Relaxed structures: Ag2GeS2Se

In Ag2GeS2Se, a fraction x of the Se atoms was replaced by Te. Every composition used one cell of 12 atoms with 2 of these sites, and the atoms and the lattice relaxed.

Ag2GeS2Se (Cmc21), relaxed in r2SCAN+D3(BJ)-ATM:
{"group": "Cmc2_1", "cell": {"a": 11.864, "b": 7.084, "c": 6.625}, "sites": [["Ag", "8b", 0.1671, 0.141, 0.5019], ["Ge", "4a", 0, 0.335, 0.0433], ["S", "8b", 0.1562, 0.1921, 0.1268], ["Se", "4a", 0, 0.346, 0.6718]]}

Ag4Ge2S4TeSe (Cm), relaxed in r2SCAN+D3(BJ)-ATM:
{"group": "Cm", "cell": {"a": 7.148, "b": 11.904, "c": 6.78, "beta": 91.58}, "sites": [["Ag", "4b", 0.1468, 0.1672, 0.4982], ["Ag", "4b", 0.3637, 0.3227, 0.0088], ["Ge", "2a", 0.1665, 0.5, 0.444], ["Ge", "2a", 0.3212, 0, 0.959], ["S", "4b", 0.1825, 0.1563, 0.8696], ["S", "4b", 0.3104, 0.343, 0.3711], ["Se", "2a", 0.3433, 0, 0.3232], ["Te", "2a", 0.1622, 0.5, 0.8332]]}
